Relaxed point defects in BiAlSe3 (Ama2)

Each is one defect in a periodic cell, named by the atoms that it adds and removes. Nearby atoms may have rearranged, and its site needn't be the most stable one. Unless it was free, the lattice is the bulk crystal's, which may come from another functional.

Ge in place of one Al atom (Al9Bi10GeSe30, charge -1), relaxed in r2SCAN+rVV10:
50
Lattice="8.0319 0 -6.5258 4.0159 11.1349 3.2629 4.0159 0 13.0516" pbc="T T T"
Bi 11.016 7.514 -3.222
Al 7.032 2.624 -2.85
Se 5.047 1.532 -1.886
Se 9.049 1.573 -1.895
Se 7.036 4.79 -1.862
Se 9.057 9.126 -1.919
Bi 5.029 3.687 -0.049
Bi 9.007 3.655 0.014
Al 9.054 8.522 0.362
Se 3.041 2.095 1.399
Se 7.009 2.099 1.393
Se 11.027 2.073 1.396
Se 5.037 6.382 1.371
Se 9.02 6.363 1.376
Se 7.087 9.588 1.364
Se 11.037 9.577 1.37
Bi 7.047 7.478 3.266
Bi 11.049 7.51 3.332
Al 7.029 2.632 3.685
Al 11.046 2.61 3.689
Al 3.017 2.658 3.682
Se 5.013 9.042 4.626
Se 8.992 9.061 4.619
Se 5.015 1.587 4.655
Se 9.037 1.567 4.661
Se 3.028 4.798 4.743
Se 7.029 4.79 4.719
Se 11.047 4.772 4.711
Se 12.926 8.997 4.807
Bi 5.022 3.619 6.598
Bi 9.044 3.658 6.577
Al 4.983 8.508 6.922
Al 8.986 8.584 6.944
Se 10.876 9.658 7.849
Se 7.045 2 7.884
Se 11.062 2.075 7.912
Se 8.951 6.406 7.944
Se 6.934 9.64 7.857
Se 12.997 6.261 8.035
Se 5.017 6.372 7.978
Bi 10.963 7.718 9.664
Bi 6.982 7.66 9.849
Al 7.016 2.518 10.178
Se 7.021 4.699 11.116
Se 5.002 1.501 11.162
Se 9.041 9.247 11.164
Ge 6.269 7.523 12.882
Bi 5.058 3.626 13.094
Al 9.113 8.57 13.428
Se 7.053 9.483 14.349

Ge in place of one Al atom (Al19Bi20GeSe60, charge +1), relaxed in r2SCAN+rVV10:
100
Lattice="-8.0319 0 13.0516 -4.0159 11.1349 -9.7887 -4.0159 -11.1349 -9.7887" pbc="T T T"
Al -7.013 -2.586 -15.902
Se -9.029 -1.543 -14.933
Se -7.026 1.574 -14.941
Bi -7.03 3.632 -13.005
Se -7.002 -2.053 -11.677
Se -9.031 2.049 -11.676
Se -5.021 2.062 -11.673
Se -5.016 -6.376 -11.622
Se -7.029 6.371 -11.598
Bi -7.032 -7.509 -9.757
Bi -5.009 7.508 -9.742
Al -11.043 -2.603 -9.392
Al -7.036 -2.617 -9.399
Al -9.031 2.61 -9.387
Al -5.019 2.631 -9.387
Se -5.023 -9.099 -8.417
Se -6.993 -4.753 -8.35
Se -13.052 -1.549 -8.421
Se -9.026 -1.548 -8.416
Se -4.996 -1.505 -8.394
Se -11.038 1.554 -8.412
Se -7.017 1.56 -8.41
Se -9.034 4.762 -8.355
Se -5.022 4.777 -8.343
Bi -9.045 -3.642 -6.506
Bi -11.033 3.621 -6.494
Bi -7.026 3.625 -6.482
Bi -3.01 3.624 -6.482
Bi -5.029 -3.626 -6.434
Al -5.017 -8.513 -6.135
Al -7.021 8.537 -6.123
Se -11.03 -2.05 -5.156
Se -13.044 2.031 -5.157
Se -7.022 -9.568 -5.148
Se -9.044 -6.371 -5.097
Se -5.023 -6.352 -5.107
Se -7.021 -2.054 -5.139
Se -3.003 -2.056 -5.12
Se -15.045 -2.043 -5.139
Se -9.036 2.041 -5.149
Se -5.015 2.04 -5.147
Se -11.068 6.379 -5.091
Se -7.015 6.378 -5.099
Se -2.992 6.386 -5.076
Bi -11.051 -7.506 -3.237
Bi -7.038 -7.517 -3.223
Bi -9.022 7.49 -3.247
Bi -5.026 7.526 -3.214
Al -11.038 -2.607 -2.871
Al -13.051 2.619 -2.876
Al -9.036 2.615 -2.865
Al -5.02 2.612 -2.863
Al -7.024 -2.587 -2.839
Al -3.008 -2.605 -2.832
Se -9.033 -9.09 -1.892
Se -13.028 -1.548 -1.869
Se -9.045 -1.548 -1.872
Se -5.018 -1.545 -1.864
Se -0.995 -1.549 -1.876
Se -11.049 1.569 -1.89
Se -7.029 1.56 -1.887
Se -3.012 1.557 -1.883
Se -13.064 4.782 -1.852
Se -7.036 9.093 -1.89
Se -11.037 -4.769 -1.844
Se -7.033 -4.753 -1.813
Se -9.036 4.771 -1.836
Se -5.019 4.768 -1.835
Bi -13.067 -3.675 0.009
Bi -9.005 -3.675 0.008
Bi -11.037 3.638 0.035
Bi -7.022 3.632 0.028
Bi -5.001 -3.617 0.061
Al -9.021 -8.523 0.394
Al -11.045 8.523 0.406
Se -11.038 -9.579 1.374
Se -9.037 -6.374 1.429
Se -7.045 -2.053 1.375
Se -11.037 -2.009 1.413
Se -3.002 -2.034 1.381
Se -5.022 2.043 1.374
Se -9.044 2.06 1.372
Se -11.042 6.372 1.437
Se -7.021 6.377 1.429
Bi -11.039 -7.551 3.286
Bi -9.029 7.515 3.299
Ge -11.041 -2.559 3.674
Al -7.016 -2.616 3.652
Al -9.036 2.629 3.657
Al -5.021 2.611 3.658
Se -11.044 -4.723 4.626
Se -5.028 -1.549 4.636
Se -11.042 1.575 4.639
Se -7.035 1.556 4.626
Se -9.056 -1.508 4.659
Se -9.036 4.777 4.698
Bi -9.021 -3.636 6.61
Se -7.029 -2.063 7.897
Se -9.033 2.038 7.902
Al -9.044 2.609 10.183

Ge in place of one Al atom (Al9Bi10GeSe30, charge +1), relaxed in HSE06:
50
Lattice="8.0319 0 -6.5258 4.0159 11.1349 3.2629 4.0159 0 13.0516" pbc="T T T"
Bi 11.075 7.486 -3.204
Al 7.027 2.648 -2.881
Se 5.032 1.585 -1.898
Se 9.044 1.597 -1.905
Se 9.051 9.049 -1.883
Se 7.029 4.789 -1.833
Bi 5.014 3.613 0.008
Bi 9.041 3.605 0.018
Al 9.042 8.531 0.41
Se 3.027 2.052 1.365
Se 7.028 2.08 1.366
Se 5.003 6.383 1.433
Se 9.045 6.388 1.444
Se 7.022 9.573 1.372
Se 11.059 9.566 1.393
Bi 11.016 7.451 3.246
Bi 7.026 7.499 3.27
Al 3.017 2.646 3.643
Al 7.024 2.654 3.649
Al 11.033 2.647 3.653
Se 5.026 1.583 4.619
Se 9.033 1.587 4.626
Se 5.006 9.048 4.619
Se 9.045 9.038 4.62
Se 3.012 4.785 4.691
Se 7.023 4.776 4.719
Se 11.04 4.767 4.725
Se 13.063 9.079 4.656
Bi 5.026 3.599 6.541
Bi 9.029 3.597 6.541
Al 5.01 8.508 6.913
Al 9.026 8.503 6.9
Ge 13.055 8.536 6.909
Se 11.038 2.044 7.896
Se 3.007 2.064 7.9
Se 7.016 2.052 7.897
Se 5.019 6.366 7.944
Se 13.053 6.415 7.897
Se 7.031 9.549 7.893
Se 11.09 9.59 7.896
Se 15.033 9.579 7.895
Se 9.057 6.386 7.972
Bi 7.053 7.422 9.741
Bi 11.043 7.515 9.868
Al 7.033 2.632 10.177
Se 5.016 1.569 11.149
Se 9.027 9.036 11.138
Se 7.008 4.762 11.23
Bi 5.017 3.559 13.06
Al 9.057 8.499 13.428

Ge in place of one Al atom (Al9Bi10GeSe30, charge -1), relaxed in HSE06:
50
Lattice="8.0319 0 -6.5258 4.0159 11.1349 3.2629 4.0159 0 13.0516" pbc="T T T"
Bi 11.015 7.515 -3.24
Al 7.034 2.634 -2.845
Se 5.047 1.544 -1.885
Se 9.054 1.592 -1.888
Se 9.061 9.094 -1.922
Se 7.03 4.781 -1.841
Bi 5.023 3.68 -0.056
Bi 9.003 3.655 0.011
Al 9.054 8.501 0.356
Se 3.034 2.123 1.407
Se 7.006 2.127 1.398
Se 11.028 2.101 1.4
Se 5.034 6.379 1.38
Se 9.026 6.369 1.396
Se 7.09 9.567 1.361
Se 11.034 9.556 1.368
Bi 7.049 7.479 3.249
Bi 11.06 7.519 3.316
Al 11.048 2.628 3.691
Al 3.016 2.679 3.686
Al 7.028 2.656 3.686
Se 5.011 9.009 4.625
Se 8.998 9.029 4.614
Se 5.016 1.606 4.653
Se 9.037 1.593 4.662
Se 7.027 4.79 4.738
Se 11.043 4.77 4.724
Se 3.02 4.798 4.762
Se 12.939 8.967 4.809
Bi 5.016 3.617 6.585
Bi 9.043 3.654 6.564
Al 4.982 8.49 6.92
Al 8.983 8.566 6.938
Se 10.863 9.65 7.843
Se 7.041 2.033 7.89
Se 11.057 2.103 7.917
Se 6.932 9.618 7.854
Se 13 6.299 8.009
Se 5.026 6.376 7.993
Se 8.954 6.413 7.959
Bi 10.963 7.71 9.652
Bi 6.98 7.661 9.832
Al 7.014 2.534 10.186
Se 7.017 4.7 11.139
Se 5 1.523 11.172
Se 9.031 9.202 11.16
Ge 6.294 7.511 12.864
Bi 5.051 3.627 13.092
Al 9.119 8.542 13.423
Se 7.059 9.458 14.338

Ge in place of one Al atom (Al9Bi10GeSe30, atomic moments summing to 0.7 μB), loosely relaxed in HSE06:
50
Lattice="8.0319 0 -6.5258 4.0159 11.1349 3.2629 4.0159 0 13.0516" pbc="T T T"
Al 7.026 2.618 -2.859
Se 5.02 1.577 -1.885
Se 9.038 1.556 -1.889
Se 9.044 9.021 -1.938
Se 7.021 4.754 -1.816
Bi 5.027 3.613 0.024
Bi 9.037 3.6 0.013
Al 9.066 8.474 0.35
Se 7.099 9.538 1.348
Se 11.052 9.532 1.334
Se 3.014 2.053 1.379
Se 7.028 2.062 1.381
Se 5.056 6.339 1.429
Se 9.059 6.346 1.409
Bi 3.056 7.499 3.242
Bi 7.059 7.486 3.257
Bi 11.041 7.474 3.253
Al 3.005 2.618 3.66
Al 7.028 2.622 3.663
Al 11.049 2.634 3.673
Se 5.019 1.566 4.629
Se 9.044 1.565 4.636
Se 5.049 9.008 4.622
Se 9.043 9.028 4.629
Se 13.052 9.059 4.575
Se 3.003 4.754 4.7
Se 7.024 4.754 4.714
Se 11.041 4.763 4.73
Bi 5.012 3.604 6.541
Bi 9.026 3.607 6.547
Al 5.01 8.463 6.906
Al 8.958 8.493 6.919
Ge 13.051 8.686 6.965
Se 3.012 2.068 7.915
Se 7.02 2.077 7.917
Se 11.037 2.054 7.909
Se 9.01 6.349 7.943
Se 13.059 6.425 7.892
Se 6.971 9.544 7.898
Se 5.013 6.332 7.957
Se 10.841 9.617 7.976
Bi 7.027 7.466 9.786
Bi 11.016 7.496 9.776
Al 7.023 2.639 10.2
Se 5.028 1.58 11.179
Se 9.033 9.005 11.16
Se 7.019 4.765 11.262
Bi 5.02 3.605 13.103
Al 9.117 8.475 13.448
Se 7.244 9.619 14.491

One Se vacancy (Al10Bi10Se29, charge +2), loosely relaxed in r2SCAN+rVV10:
49
Lattice="8.0319 0 -6.5258 4.0159 11.1349 3.2629 4.0159 0 13.0516" pbc="T T T"
Bi 11.04 7.501 -3.131
Al 7.032 2.62 -2.861
Se 5.028 1.56 -1.9
Se 9.053 1.566 -1.897
Se 9.036 9.144 -1.858
Se 7.046 4.788 -1.815
Bi 5.032 3.577 0.037
Bi 9.05 3.566 0.056
Al 9.033 8.563 0.427
Se 3.02 1.997 1.376
Se 7.036 1.997 1.371
Se 4.925 6.345 1.425
Se 9.076 6.383 1.429
Se 7.002 9.563 1.381
Se 11.046 9.602 1.37
Bi 7.049 7.377 3.216
Bi 11.031 7.525 3.291
Al 3.025 2.625 3.656
Al 7.011 2.6 3.651
Al 11.025 2.663 3.682
Se 13.126 9.257 4.425
Se 5.015 1.528 4.625
Se 9.035 1.54 4.609
Se 4.946 8.956 4.596
Se 8.983 9.052 4.579
Se 7.026 4.744 4.709
Se 3.012 4.791 4.696
Se 11.012 4.792 4.751
Bi 5.024 3.553 6.566
Bi 9.016 3.58 6.564
Bi 13.039 3.569 6.643
Al 13.079 9.311 6.699
Al 9.015 8.467 6.849
Al 4.977 8.483 6.935
Se 7.029 9.535 7.806
Se 3.023 2.005 7.943
Se 7.004 2.005 7.941
Se 11.04 1.993 7.911
Se 4.99 6.323 7.943
Se 9.123 6.342 7.949
Se 11.04 9.54 7.878
Bi 7.023 7.364 9.675
Bi 11.076 7.515 9.932
Al 7.046 2.66 10.205
Se 9.107 8.97 11.094
Se 5.022 1.629 11.25
Se 7.027 4.798 11.258
Al 9.078 8.469 13.427
Se 7.08 9.581 14.415

One Se vacancy (Al10Bi10Se29), loosely relaxed in r2SCAN+rVV10:
49
Lattice="8.0319 0 -6.5258 4.0159 11.1349 3.2629 4.0159 0 13.0516" pbc="T T T"
Bi 10.93 7.525 -3.115
Al 7.032 2.65 -2.862
Se 9.031 1.536 -1.946
Se 5.034 1.593 -1.872
Se 7.055 4.809 -1.813
Bi 9.04 3.575 0.041
Bi 5.033 3.675 0.034
Al 9.005 8.2 -0.013
Se 7.108 9.449 1.138
Se 10.941 9.456 1.073
Se 3.025 2.094 1.362
Se 7.008 2.066 1.395
Se 9.015 6.211 1.4
Se 4.87 6.364 1.547
Bi 7.054 7.485 3.208
Bi 11.022 7.499 3.18
Al 3 2.633 3.655
Al 7.02 2.66 3.672
Al 11.052 2.656 3.673
Se 5.061 9.062 4.549
Se 5.016 1.575 4.621
Se 9.039 1.627 4.646
Se 13.019 9.012 4.63
Se 2.996 4.788 4.699
Se 6.998 4.821 4.701
Se 11.049 4.83 4.679
Se 9.068 8.998 4.655
Bi 5.012 3.631 6.555
Bi 9.028 3.719 6.553
Al 5.05 8.498 6.838
Al 13.027 8.528 6.948
Al 9.101 8.5 6.971
Se 3.031 2.037 7.926
Se 7.049 2.107 7.916
Se 11.017 2.114 7.897
Se 5.073 6.356 7.901
Se 7.043 9.559 7.857
Se 15.008 9.603 7.947
Se 13.037 6.381 8.028
Se 11.082 9.613 7.966
Se 9.157 6.373 8.067
Bi 7.042 7.493 9.798
Bi 11.176 7.542 9.993
Al 7.04 2.654 10.207
Se 5.034 1.585 11.169
Se 7.032 4.811 11.243
Se 9.005 9.025 11.201
Bi 5.021 3.657 13.088
Al 8.963 8.495 13.495

One Se vacancy (Al10Bi10Se29, charge +1, atomic moments summing to 0.4 μB), relaxed in r2SCAN+rVV10:
49
Lattice="8.0319 0 -6.5258 4.0159 11.1349 3.2629 4.0159 0 13.0516" pbc="T T T"
Bi 10.997 7.469 -3.237
Al 7.028 2.658 -2.878
Se 9.027 1.532 -1.955
Se 5.029 1.592 -1.889
Se 7.034 4.811 -1.824
Bi 9.044 3.55 0.018
Bi 5.019 3.603 0.039
Al 9.021 8.266 0.303
Se 7.092 9.491 1.204
Se 10.969 9.484 1.159
Se 3.017 2.032 1.35
Se 7.03 2.029 1.387
Se 9.003 6.201 1.479
Se 4.849 6.392 1.548
Bi 11.063 7.452 3.232
Bi 7.037 7.504 3.3
Al 3.006 2.621 3.634
Al 7.02 2.668 3.658
Al 11.055 2.666 3.651
Se 5.024 1.575 4.609
Se 9.044 1.635 4.644
Se 9.075 8.996 4.649
Se 5.025 9.065 4.568
Se 13.015 9.076 4.602
Se 2.997 4.782 4.664
Se 6.996 4.823 4.707
Se 11.059 4.822 4.698
Bi 5 3.621 6.541
Bi 9.034 3.654 6.571
Al 5.047 8.484 6.854
Al 13.031 8.558 6.908
Al 9.096 8.561 6.973
Se 3.019 2.02 7.909
Se 7.032 2.083 7.9
Se 11.025 2.076 7.89
Se 5.09 6.348 7.914
Se 13.037 6.389 7.932
Se 7.029 9.575 7.858
Se 11.086 9.648 7.939
Se 15.016 9.626 7.914
Se 9.195 6.419 8.095
Bi 7.016 7.535 9.83
Bi 11.097 7.491 9.848
Al 7.029 2.66 10.188
Se 5.028 1.581 11.143
Se 7.037 4.806 11.243
Se 9.03 9.041 11.18
Bi 5.034 3.629 13.074
Al 8.966 8.53 13.477

One Se vacancy (Al10Bi10Se29, charge -2), loosely relaxed in r2SCAN+rVV10:
49
Lattice="8.0319 0 -6.5258 4.0159 11.1349 3.2629 4.0159 0 13.0516" pbc="T T T"
Bi 10.486 7.432 -3.345
Al 7.029 2.635 -2.851
Se 5.031 1.533 -1.923
Se 9.04 1.553 -1.901
Se 7.055 4.813 -1.898
Bi 5.101 3.737 -0.04
Bi 8.985 3.705 -0.028
Al 8.869 8.519 0.415
Se 10.986 9.522 1.33
Se 7.004 2.07 1.362
Se 11.008 2.053 1.38
Se 3.03 2.187 1.39
Se 4.91 6.249 1.416
Se 8.912 6.335 1.426
Se 6.887 9.532 1.553
Bi 6.817 7.4 3.34
Bi 10.994 7.476 3.265
Al 7.032 2.512 3.668
Al 11.055 2.561 3.673
Al 2.988 2.653 3.683
Se 13.098 8.87 4.509
Se 9.058 1.51 4.645
Se 4.747 8.89 4.629
Se 8.925 8.933 4.562
Se 4.98 1.538 4.656
Se 7.013 4.679 4.678
Se 11.029 4.749 4.652
Se 3.009 4.8 4.74
Bi 9.039 3.704 6.523
Bi 5.005 3.57 6.581
Al 12.856 8.447 6.815
Al 4.992 8.476 6.913
Al 9.106 8.469 6.873
Se 10.994 9.736 7.562
Se 7.041 9.521 7.805
Se 7.045 2.07 7.9
Se 11.082 2.136 7.9
Se 9.132 6.306 7.872
Se 12.668 6.317 7.899
Se 5.109 6.333 7.999
Bi 7.239 7.364 9.643
Al 7.024 2.569 10.201
Bi 12.332 9.471 10.917
Se 9.605 8.672 11.138
Se 5.031 1.533 11.16
Se 7.041 4.766 11.15
Bi 5.052 3.75 13.087
Al 9.075 8.392 13.431
Se 6.946 9.426 14.235

One Se vacancy (Al10Bi10Se29, charge -4), relaxed in r2SCAN+rVV10:
49
Lattice="8.0319 0 -6.5258 4.0159 11.1349 3.2629 4.0159 0 13.0516" pbc="T T T"
Bi 10.894 7.203 -3.462
Al 6.978 2.593 -2.883
Se 8.979 8.84 -1.951
Se 9.025 1.514 -1.893
Se 4.97 1.556 -1.882
Se 6.971 4.723 -1.795
Bi 9.017 3.586 0.014
Bi 4.764 3.572 0.073
Al 9.021 8.409 0.335
Se 5.077 6.358 1.341
Se 7.039 9.524 1.33
Se 11.009 9.513 1.291
Se 2.862 2.073 1.379
Se 7.015 2.072 1.4
Se 8.995 6.281 1.409
Bi 11.034 7.323 3.228
Bi 6.936 7.528 3.327
Al 3.037 2.536 3.628
Al 7.104 2.628 3.674
Al 11.206 2.617 3.683
Se 12.999 9.042 4.54
Se 5.098 1.543 4.639
Se 9.126 1.571 4.601
Se 11.178 4.786 4.649
Se 9.061 8.982 4.612
Se 5.028 9.077 4.633
Se 3.041 4.688 4.692
Se 7.073 4.782 4.673
Bi 5.117 3.631 6.536
Bi 9.307 3.587 6.582
Al 13.02 8.344 6.813
Al 5.03 8.512 6.887
Al 9.036 8.49 6.909
Bi 13.043 5.735 7.634
Se 11.057 9.481 7.827
Se 3.042 2.123 7.885
Se 7.145 2.172 7.913
Se 11.226 2.161 7.912
Se 5.031 6.346 7.904
Se 8.903 6.308 7.863
Se 7.046 9.548 7.884
Se 14.971 9.488 7.875
Bi 11.138 7.143 9.587
Bi 7.087 7.49 9.906
Al 6.919 2.621 10.241
Se 5.041 1.388 10.991
Se 6.984 4.782 11.236
Se 8.993 9.086 11.163
Al 8.97 8.555 13.42

One Se vacancy (Al10Bi10Se29, charge -3, atomic moments summing to 0.6 μB), loosely relaxed in r2SCAN+rVV10:
49
Lattice="8.0319 0 -6.5258 4.0159 11.1349 3.2629 4.0159 0 13.0516" pbc="T T T"
Bi 10.572 7.547 -3.273
Al 7.029 2.627 -2.849
Se 5.035 1.514 -1.934
Se 9.039 1.542 -1.899
Se 7.052 4.808 -1.903
Bi 5.096 3.742 -0.047
Bi 8.991 3.717 -0.036
Al 8.901 8.503 0.35
Se 11.006 9.505 1.341
Se 7.011 2.087 1.371
Se 11.013 2.074 1.388
Se 3.025 2.189 1.39
Se 4.916 6.213 1.407
Se 8.932 6.332 1.416
Se 6.863 9.481 1.452
Bi 6.834 7.416 3.3
Bi 11.006 7.464 3.251
Al 7.034 2.512 3.679
Al 2.996 2.633 3.686
Al 11.054 2.557 3.688
Se 13.096 8.887 4.543
Se 4.985 1.525 4.649
Se 4.829 8.944 4.631
Se 8.914 8.93 4.563
Se 9.056 1.514 4.654
Se 7.008 4.69 4.671
Se 11.034 4.747 4.659
Se 3.011 4.785 4.722
Bi 9.029 3.745 6.541
Bi 4.992 3.606 6.569
Al 4.985 8.43 6.91
Al 9.09 8.44 6.877
Al 12.861 8.441 6.853
Se 10.976 9.723 7.546
Se 7.026 9.485 7.819
Se 7.044 2.095 7.907
Se 11.082 2.167 7.898
Se 4.991 6.286 7.949
Se 9.117 6.293 7.893
Se 12.731 6.324 7.945
Bi 7.238 7.418 9.755
Al 7.023 2.56 10.21
Bi 12.515 9.474 10.893
Se 9.382 8.634 11.091
Se 5.03 1.536 11.175
Se 7.046 4.756 11.165
Bi 5.059 3.795 13.108
Al 8.984 8.337 13.367
Se 6.949 9.438 14.246

One Se vacancy (Al10Bi10Se29, charge -1, atomic moments summing to 0.6 μB), loosely relaxed in r2SCAN+rVV10:
49
Lattice="8.0319 0 -6.5258 4.0159 11.1349 3.2629 4.0159 0 13.0516" pbc="T T T"
Bi 10.869 7.504 -3.279
Al 7.051 2.643 -2.872
Se 9.036 1.52 -1.935
Se 5.052 1.584 -1.887
Se 7.061 4.796 -1.809
Bi 9.033 3.591 0.038
Bi 5.045 3.67 0.036
Al 8.777 8.199 0.112
Se 10.869 9.405 1.039
Se 7.026 9.532 1.323
Se 3.018 2.103 1.372
Se 7.016 2.053 1.394
Se 4.943 6.371 1.432
Se 8.946 6.194 1.472
Bi 11.012 7.484 3.173
Bi 6.98 7.498 3.291
Al 3.005 2.623 3.668
Al 7.04 2.611 3.684
Al 11.057 2.621 3.673
Se 5.018 1.556 4.636
Se 13.035 8.958 4.592
Se 4.977 9.059 4.568
Se 9.055 1.607 4.653
Se 2.998 4.777 4.702
Se 6.984 4.787 4.688
Se 11.069 4.811 4.654
Se 9.062 8.957 4.675
Bi 5.006 3.618 6.563
Bi 9.033 3.791 6.554
Al 5.008 8.461 6.841
Al 12.956 8.469 6.906
Al 9.149 8.448 6.999
Se 7.039 9.516 7.827
Se 3.025 2.024 7.919
Se 7.077 2.124 7.896
Se 11.036 2.16 7.886
Se 5.092 6.334 7.935
Se 13.026 6.298 7.932
Se 11.091 9.622 7.924
Se 14.966 9.574 7.871
Se 9.182 6.328 8.068
Bi 7.141 7.47 9.767
Al 7.043 2.625 10.194
Bi 11.502 7.694 10.428
Se 5.045 1.557 11.139
Se 7.058 4.785 11.213
Se 9.085 9.117 11.198
Bi 5.049 3.703 13.063
Al 8.975 8.548 13.479
